Relaxed crystal structures

RbNa2CuS2 (I4/mmm), relaxed in r2SCAN:
{"group": "I4/mmm", "cell": {"a": 4.842, "c": 13.806}, "sites": [["Rb", "2a", 0, 0, 0], ["Na", "4d", 0, 0.5, 0.25], ["Cu", "2b", 0, 0, 0.5], ["S", "4e", 0, 0, 0.3478]]}

Na3AgSe2 (R-3c), relaxed in r2SCAN:
{"group": "R-3c", "cell": {"a": 7.78, "c": 17.771}, "sites": [["Na", "18e", 0.2812, 0, 0.25], ["Ag", "6b", 0, 0, 0], ["Se", "12c", 0, 0, 0.1379]]}

CsNa2AuTe2 (I4/mmm), relaxed in r2SCAN:
{"group": "I4/mmm", "cell": {"a": 5.35, "c": 16.558}, "sites": [["Cs", "2a", 0, 0, 0], ["Na", "4d", 0, 0.5, 0.25], ["Au", "2b", 0, 0, 0.5], ["Te", "4e", 0, 0, 0.3446]]}

NaAlSi (F-43m), relaxed in r2SCAN:
{"group": "F-43m", "cell": {"a": 6.253}, "sites": [["Al", "4a", 0, 0, 0], ["Na", "4b", 0.5, 0.5, 0.5], ["Si", "4c", 0.25, 0.25, 0.25]]}
